Relaxed surfaces of ThW2 (Fd-3m)

Miller indices refer to the conventional cell with roughly a = 7.9 Å. A slab's termination, or an adsorbate's site, needn't be the most stable one. Unless it was free, the lattice is the bulk crystal's, which may come from another functional.

A (311) slab (20 Th and 40 W atoms), relaxed in r2SCAN:
60
Lattice="5.6233 0 0 0 18.6505 0 0 0 27.609" pbc="T T F"
W 4.218 1.953 8.203
Th 1.406 6.315 8.593
Th 4.218 15.876 8.63
W 2.845 0.032 9.241
W 5.59 0.032 9.241
Th 1.406 2.853 9.168
W 4.218 4.486 9.184
W 2.849 9.13 9.194
W 5.586 9.13 9.194
Th 4.218 12.29 9.185
W 1.406 14.197 9.254
W 4.218 7.026 10.129
W 1.406 16.635 10.218
Th 1.406 11.457 10.93
Th 4.218 2.097 11.318
W 4.218 9.73 11.308
W 2.851 14.455 11.338
W 5.584 14.455 11.338
W 0.042 5.02 11.358
W 2.77 5.02 11.358
W 1.406 0.462 11.567
Th 1.406 7.977 11.697
Th 4.218 17.369 11.862
W 4.218 12.322 12.449
W 1.406 2.953 12.628
Th 4.218 7.164 13.445
W 0.012 10.207 13.639
W 2.8 10.207 13.639
Th 1.406 16.498 13.591
W 1.406 5.51 13.805
W 4.218 14.836 13.805
W 0.012 0.814 13.97
W 2.8 0.814 13.97
Th 1.406 13.174 14.018
Th 4.218 3.856 14.164
W 1.406 8.068 14.981
W 4.218 17.349 15.16
Th 4.218 12.302 15.747
Th 1.406 3.044 15.912
W 1.406 10.559 16.042
W 4.218 1.291 16.301
W 0.042 6.001 16.251
W 2.77 6.001 16.251
Th 4.218 8.924 16.291
W 2.851 15.216 16.271
W 5.584 15.216 16.271
Th 1.406 18.214 16.679
W 1.406 13.036 17.391
W 4.218 3.994 17.48
W 2.849 1.891 18.415
W 5.586 1.891 18.415
W 4.218 6.534 18.425
Th 1.406 8.168 18.441
W 2.845 10.988 18.368
W 5.59 10.988 18.368
W 1.406 15.474 18.355
Th 4.218 17.381 18.424
Th 1.406 4.706 19.016
Th 4.218 13.795 18.979
W 4.218 9.068 19.406

A (331) slab (24 Th and 48 W atoms), relaxed in r2SCAN:
72
Lattice="11.2467 0 0 2.8117 12.2558 0 0 0 26.5667" pbc="T T F"
W 4.22 7.261 8.056
Th 9.839 11.849 8.128
Th 4.225 11.854 8.076
W 2.767 9.178 8.86
W 5.668 9.182 8.853
W 8.484 9.165 8.934
W 11.204 9.157 8.941
W 1.405 2.692 9.01
W 7.033 2.692 9.03
Th 7.031 6.231 9.223
Th 12.648 6.226 9.216
Th 9.834 4.087 9.709
Th 4.224 4.176 9.683
W 7.065 11.263 9.707
W 12.616 11.263 9.708
W 2.842 1.216 10.524
W 11.22 1.218 10.539
W 9.841 7.465 10.533
W 5.585 1.222 10.556
W 8.473 1.222 10.573
W 4.215 7.444 10.569
Th 4.217 10.654 11.338
W 1.394 3.577 11.403
W 7.04 3.568 11.42
Th 9.841 10.669 11.396
Th 7.021 8.731 11.75
Th 12.66 8.728 11.754
W 2.796 5.793 12.205
W 5.64 5.795 12.208
W 8.457 5.809 12.205
W 11.219 5.808 12.2
W 7.012 11.928 12.48
W 12.671 11.923 12.49
Th 4.214 2.884 13.004
Th 9.843 2.876 13.035
W 4.219 8.026 13.252
W 9.84 8.1 13.315
Th 1.403 0.994 13.532
Th 7.033 0.986 13.562
W 1.388 4.203 14.077
W 7.046 4.198 14.086
W 2.839 10.318 14.367
W 5.602 10.317 14.362
W 8.419 10.331 14.358
W 11.262 10.333 14.362
Th 7.038 7.395 14.817
Th 12.645 7.398 14.812
W 4.206 0.303 15.147
W 9.853 0.293 15.163
Th 4.217 5.457 15.17
Th 9.841 5.472 15.228
W 2.774 2.648 15.994
W 5.662 2.648 16.01
W 8.404 2.654 16.043
W 11.274 2.653 16.028
W 4.217 8.661 16.034
W 9.843 8.682 15.998
W 1.442 4.863 16.858
W 6.993 4.863 16.86
Th 4.225 12.039 16.857
Th 9.834 11.95 16.884
Th 7.027 9.895 17.344
Th 12.657 9.9 17.351
W 4.214 1.179 17.537
W 9.842 1.178 17.557
W 2.854 6.969 17.626
W 5.574 6.961 17.632
W 8.39 6.944 17.713
W 11.291 6.948 17.707
Th 4.219 4.277 18.439
Th 9.834 4.272 18.491
W 9.838 8.865 18.51

A (111) slab (12 Th and 24 W atoms), relaxed in r2SCAN:
36
Lattice="5.6233 0 0 0 9.7399 0 0 0 29.3943" pbc="T T F"
W 1.406 0.796 8.234
Th 4.218 2.492 8.417
Th 1.406 7.278 8.429
W 1.406 2.534 10.095
W 2.825 4.911 10.109
W 5.61 4.911 10.109
W 4.218 7.251 10.125
W 2.849 9.71 10.117
W 5.586 9.71 10.117
Th 4.218 2.436 11.829
Th 1.406 7.302 11.835
W 1.406 4.068 12.408
W 4.218 8.915 12.393
Th 1.406 0.824 12.951
Th 4.218 5.677 12.982
W 4.218 0.812 14.697
W 0.001 3.235 14.689
W 2.811 3.235 14.689
W 1.406 5.682 14.697
W 0.001 8.128 14.706
W 2.811 8.128 14.706
Th 1.406 0.799 16.443
Th 4.218 5.686 16.412
W 4.218 2.448 17.002
W 1.406 7.295 16.987
Th 1.406 4.062 17.559
Th 4.218 8.927 17.565
W 2.849 1.653 19.277
W 5.586 1.653 19.277
W 4.218 4.112 19.27
W 2.825 6.452 19.285
W 5.61 6.452 19.285
W 1.406 8.829 19.299
Th 1.406 4.085 20.965
Th 4.218 8.871 20.978
W 1.406 0.828 21.161

A (110) slab (10 Th and 20 W atoms), relaxed in r2SCAN with the first 12 atoms held:
30
Lattice="5.6233 0 0 0 7.9526 0 0 0 28.2725" pbc="T T F"
Th 4.218 0.994 12.028
W 0 3.976 12.028
W 2.812 3.976 12.028
Th 1.406 6.959 12.028
W 1.406 1.988 13.433
W 4.218 5.964 13.433
W 0 0 14.839
W 2.812 0 14.839
Th 4.218 2.982 14.839
Th 1.406 4.97 14.839
W 1.406 1.988 16.245
W 4.218 5.964 16.245
W 1.406 1.782 8.129
W 4.218 6.171 8.129
Th 4.218 2.971 9.102
Th 1.406 4.982 9.102
W 0 0 9.256
W 2.812 0 9.256
W 1.406 2.031 10.633
W 4.218 5.922 10.633
Th 4.218 0.999 17.615
Th 1.406 6.954 17.615
W 0 3.976 17.726
W 2.812 3.976 17.726
W 1.406 1.99 19.061
W 4.218 5.963 19.061
W 0 0 20.229
W 2.812 0 20.229
Th 4.218 2.919 20.487
Th 1.406 5.034 20.487

A (111) slab (6 Th and 12 W atoms), relaxed in r2SCAN with the first 6 atoms held:
18
Lattice="5.6233 0 0 -2.8117 4.87 0 0 0 28.8204" pbc="T T F"
W -1.406 4.058 12.401
Th 4.218 0.812 12.975
W 1.406 0.812 14.697
W 0 3.247 14.697
W 2.812 3.247 14.697
Th 4.218 0.812 16.419
W 4.218 0.812 8.21
Th 1.406 2.435 8.367
W -1.406 2.469 10.107
W -2.782 4.853 10.107
W -0.03 4.853 10.107
Th 1.406 2.435 11.853
W 1.406 2.435 16.999
Th -1.406 4.058 17.556
W -0.014 1.615 19.268
W 2.826 1.615 19.268
W 1.406 4.075 19.268
Th -1.406 4.058 20.898

A (311) slab (10 Th and 20 W atoms), relaxed in r2SCAN with the first 11 atoms held:
30
Lattice="5.6233 0 0 -2.8117 9.3253 0 0 0 26.7098" pbc="T T F"
W 1.406 0.424 11.407
W 0 5.087 11.407
W 2.812 5.087 11.407
Th 1.406 8.054 11.706
W 1.406 2.967 12.606
Th -1.406 7.206 13.505
W 0 0.848 13.805
W 2.812 0.848 13.805
W 1.406 5.51 13.805
Th 4.218 3.815 14.104
W 1.406 8.054 15.003
W 4.217 1.992 8.161
Th 1.406 6.428 8.625
W 2.843 0.031 9.139
W 5.592 0.03 9.139
Th 1.405 2.923 9.173
W 4.217 4.628 9.223
W -1.406 7.199 10.121
Th 4.218 2.129 11.215
Th 1.406 3.011 15.836
W 4.218 1.261 16.185
W 0.04 5.966 16.231
W 2.772 5.966 16.232
Th -1.406 8.925 16.519
W 4.217 3.866 17.429
W -1.406 6.287 18.323
W -0.012 1.815 18.353
W 2.825 1.815 18.352
Th 1.406 8.131 18.377
Th 1.406 4.591 18.97

A (331) slab (12 Th and 24 W atoms), relaxed in r2SCAN with the first 14 atoms held:
36
Lattice="5.6233 0 0 2.8117 12.2558 0 0 0 26.3387" pbc="T T F"
Th 4.218 10.643 11.231
W 1.406 3.548 11.459
Th 7.029 8.708 11.687
W 2.812 5.805 12.371
W 5.623 5.805 12.371
W 7.029 11.933 12.371
Th 4.218 2.903 13.055
W 4.218 8.063 13.283
Th 1.406 0.968 13.511
W 1.406 4.193 14.196
W 2.812 10.321 14.196
W 5.623 10.321 14.196
Th 7.029 7.418 14.88
W 4.218 0.323 15.108
Th 4.218 11.888 8.026
W 4.218 7.154 8.102
W 2.81 9.146 8.808
W 5.625 9.146 8.808
W 1.406 2.751 9.058
Th 7.029 6.177 9.278
W 7.029 11.26 9.601
Th 4.218 4.177 9.761
W 2.848 1.223 10.52
W 5.587 1.223 10.52
W 4.218 7.408 10.605
Th 4.218 5.483 15.282
W 2.779 2.646 16.046
W 5.656 2.646 16.046
W 4.218 8.706 16.009
Th 4.218 11.987 16.769
W 1.406 4.896 16.915
Th 7.029 9.976 17.19
W 4.218 1.133 17.526
W 2.839 7.033 17.645
W 5.596 7.033 17.645
Th 4.218 4.289 18.47

A (531) slab (16 Th and 32 W atoms), relaxed in r2SCAN with the first 19 atoms held:
48
Lattice="9.7399 0 0 -1.6233 9.6037 0 0 0 25.8698" pbc="T T F"
Th 1.623 3.567 11.003
W 1.623 0.274 11.171
Th 0 6.585 11.339
W 4.058 1.509 11.843
W 8.928 1.509 11.843
W 3.247 6.311 11.843
Th 6.493 6.037 12.347
W 6.493 2.744 12.515
Th 4.87 9.055 12.683
W 4.058 3.979 13.187
W 8.928 3.979 13.187
W 8.117 8.781 13.187
Th 1.623 8.506 13.691
W 1.623 5.213 13.859
Th 1.623 1.921 14.027
W 4.87 1.646 14.531
W -0.812 6.448 14.531
W 4.058 6.448 14.531
Th 8.117 1.372 15.035
W 2.284 3.702 8.037
W 7.622 3.918 8.096
W 6.587 8.288 8.146
Th 0.108 8.17 8.227
Th -0.003 1.631 8.528
W 0.187 4.947 8.566
W 2.444 6.169 9.243
W 7.411 6.168 9.204
W 3.091 1.385 9.315
Th 6.424 1.069 9.481
Th 4.879 4.161 9.81
W 4.807 7.401 9.857
W 2.415 8.669 10.408
W 8.149 3.783 10.544
W 7.323 8.674 10.489
W 6.582 7.701 15.213
Th 6.481 4.378 15.41
W 0.019 4.124 15.861
W 4.043 8.909 15.902
W -0.748 8.919 15.957
W 3.225 0.615 16.486
Th 3.241 3.83 16.534
Th 1.656 6.932 16.79
W 5.709 1.666 17.023
W 5.007 6.745 16.962
W 0.78 1.744 17.08
W 8.231 2.902 17.577
Th 8.18 6.309 17.619
Th 6.479 9.358 18.02

A (110) slab (20 Th and 40 W atoms), relaxed in r2SCAN:
60
Lattice="7.9526 0 0 0 11.2467 0 0 0 29.6784" pbc="T T F"
W 1.743 4.17 8.17
W 6.202 7.078 8.173
Th 2.884 1.35 9.136
Th 5.018 4.2 9.081
Th 2.933 7.049 9.076
Th 5.066 9.898 9.139
W 0 5.625 9.256
W 0.007 8.535 9.344
W 7.947 2.712 9.35
W 7.951 11.245 9.388
W 5.936 1.383 10.595
W 2.017 9.86 10.591
W 2.044 4.186 10.664
W 5.904 7.064 10.666
W 3.976 5.625 11.949
W 3.972 -0.001 11.973
W 4.001 2.762 11.956
Th 6.951 4.217 12.014
Th 0.994 7.033 12.015
W 3.95 8.483 11.968
Th 0.987 1.395 12.069
Th 6.97 9.848 12.071
W 2.011 4.223 13.427
W 5.951 7.033 13.438
W 5.968 1.406 13.473
W 1.984 9.833 13.481
Th 2.992 1.406 14.839
W 0.005 2.826 14.819
Th 4.97 4.216 14.829
W 0.005 5.637 14.828
Th 2.995 7.029 14.839
Th 4.97 9.843 14.85
W 0.005 8.421 14.851
W 0.005 11.232 14.86
W 5.968 1.406 16.206
W 1.984 4.225 16.197
W 5.951 7.025 16.24
W 2.011 9.836 16.251
Th 0.987 1.417 17.61
Th 6.97 4.211 17.608
W 4.001 0.049 17.722
W 3.972 2.812 17.706
W 3.95 5.575 17.711
Th 0.994 7.026 17.663
W 3.976 8.434 17.729
Th 6.951 9.841 17.664
W 5.904 6.994 19.012
W 2.044 9.872 19.014
W 5.936 1.429 19.083
W 2.017 4.199 19.087
W 7.947 0.1 20.328
W 7.951 2.813 20.291
W 0.007 5.523 20.334
W 0 8.434 20.422
Th 2.884 1.461 20.542
Th 5.066 4.16 20.539
Th 2.933 7.009 20.602
Th 5.018 9.858 20.598
W 6.202 6.98 21.505
W 1.743 9.889 21.509

A (310) slab (18 Th and 36 W atoms), relaxed in r2SCAN:
54
Lattice="7.9526 0 0 0 12.5742 0 0 0 26.9368" pbc="T T F"
W 4.179 6.182 8.12
Th 7.01 5.156 8.39
Th 4.885 11.358 8.478
W 5.93 8.146 8.695
W 5.792 2.038 8.77
W 4.028 3.874 9.182
W 7.748 9.983 9.26
Th 1.059 2.468 9.519
Th 2.859 8.728 9.487
W 2.068 5.612 9.732
W 2.06 11.844 9.856
W 3.934 1.261 10.299
W 0.058 7.457 10.319
Th 6.967 0.012 10.914
W 5.895 9.428 10.947
W 6.042 3.196 10.991
Th 5.002 6.274 11.093
W 0.071 5.012 11.524
W 3.945 11.305 11.528
W 1.949 0.667 12.2
Th 3.001 3.752 12.249
W 2.015 6.927 12.218
Th 0.974 10.033 12.211
W 0.02 2.525 12.799
W 3.946 8.797 12.763
W 5.971 10.717 13.401
Th 4.96 1.257 13.468
W 5.971 4.372 13.536
Th 6.984 7.545 13.468
W 0.02 12.565 14.138
W 3.946 6.292 14.174
W 1.949 1.847 14.737
Th 0.974 5.056 14.726
W 2.015 8.162 14.719
Th 3.001 11.337 14.688
W 3.945 3.784 15.408
W 0.071 10.077 15.413
Th 5.002 8.815 15.844
W 6.042 11.893 15.946
Th 6.967 2.503 16.023
W 5.895 5.661 15.99
W 3.934 1.254 16.638
W 0.058 7.632 16.617
W 2.06 3.245 17.081
W 2.068 9.477 17.205
Th 1.059 0.047 17.418
Th 2.859 6.361 17.45
W 7.748 5.106 17.677
W 4.028 11.215 17.755
W 5.792 0.477 18.167
W 5.93 6.943 18.241
Th 4.885 3.731 18.458
Th 7.01 9.934 18.547
W 4.179 8.907 18.817

A (531) slab (16 Th and 32 W atoms), relaxed in r2SCAN with the first 17 atoms held:
48
Lattice="9.7399 0 0 -1.6233 9.6037 0 0 0 26.3739" pbc="T T F"
Th 0 6.585 11.339
W 4.058 1.509 11.843
W 8.928 1.509 11.843
W 3.247 6.311 11.843
Th 6.493 6.037 12.347
W 6.493 2.744 12.515
Th 4.87 9.055 12.683
W 4.058 3.979 13.187
W 8.928 3.979 13.187
W 8.117 8.781 13.187
Th 1.623 8.506 13.691
W 1.623 5.213 13.859
Th 1.623 1.921 14.027
W 4.87 1.646 14.531
W -0.812 6.448 14.531
W 4.058 6.448 14.531
Th 8.117 1.372 15.035
W 7.659 3.982 8.073
Th 0.019 8.096 8.239
W 6.581 8.392 8.154
Th 0.049 1.682 8.618
W 0.093 4.977 8.661
W 7.329 6.216 9.226
W 2.403 6.305 9.318
W 3.131 1.201 9.425
Th 6.461 1.126 9.528
Th 4.83 4.167 9.781
W 4.825 7.402 9.83
W 2.451 8.651 10.466
W 7.295 8.688 10.509
W 8.127 3.826 10.557
Th 1.642 3.584 11.001
W 1.57 0.24 11.16
Th 6.508 4.402 15.249
W 6.581 7.703 15.25
W 0.018 4.15 15.871
W 4.086 8.883 15.945
W -0.765 8.964 15.955
W 3.247 0.614 16.449
Th 3.232 3.815 16.59
Th 1.721 6.956 16.801
W 0.695 1.745 17.045
W 5.059 6.539 17.033
W 5.687 1.792 17.071
W 8.041 3.029 17.662
Th 8.186 6.293 17.7
Th 6.367 9.358 18.061
W 5.962 4.215 18.266

A (221) slab (16 Th and 32 W atoms), relaxed in r2SCAN with the first 18 atoms held:
48
Lattice="5.6233 0 0 0 16.87 0 0 0 25.8921" pbc="T T F"
Th 4.218 1.874 11.124
W 0 9.372 11.455
W 2.812 9.372 11.455
Th 1.406 0 11.786
W 1.406 3.28 12.118
W 1.406 11.715 12.118
Th 1.406 6.561 12.449
W 0 14.058 12.78
W 2.812 14.058 12.78
Th 4.218 4.686 13.112
W 4.218 7.966 13.443
W 4.218 16.401 13.443
Th 4.218 11.247 13.774
W 0 1.874 14.106
W 2.812 1.874 14.106
Th 1.406 9.372 14.437
W 1.406 4.218 14.769
W 1.406 12.653 14.769
Th 4.218 2.782 7.796
W 4.218 14.976 8.381
W 4.218 6.038 8.506
Th 4.218 9.354 8.58
W 0.008 0.154 8.868
W 2.804 0.154 8.868
Th 1.406 7.374 9.042
W 1.406 2.331 9.436
Th 1.406 14.131 9.628
W 1.406 10.603 9.714
W 0.029 4.623 10.111
W 2.782 4.623 10.111
Th 4.218 12.25 10.361
W 4.218 7.049 10.826
W 4.218 15.483 10.852
Th 1.406 15.914 15.016
W 2.846 6.65 15.471
W 5.589 6.65 15.471
Th 4.218 13.965 15.886
W 4.218 0.45 16.07
W 4.218 8.991 16.156
Th 4.218 3.827 16.476
W 0.037 11.189 16.714
W 2.774 11.189 16.714
Th 1.406 1.841 17.114
W 1.406 5.283 17.079
W 1.406 13.578 17.28
Th 1.406 8.525 17.771
W 0.032 15.888 17.777
W 2.779 15.888 17.777
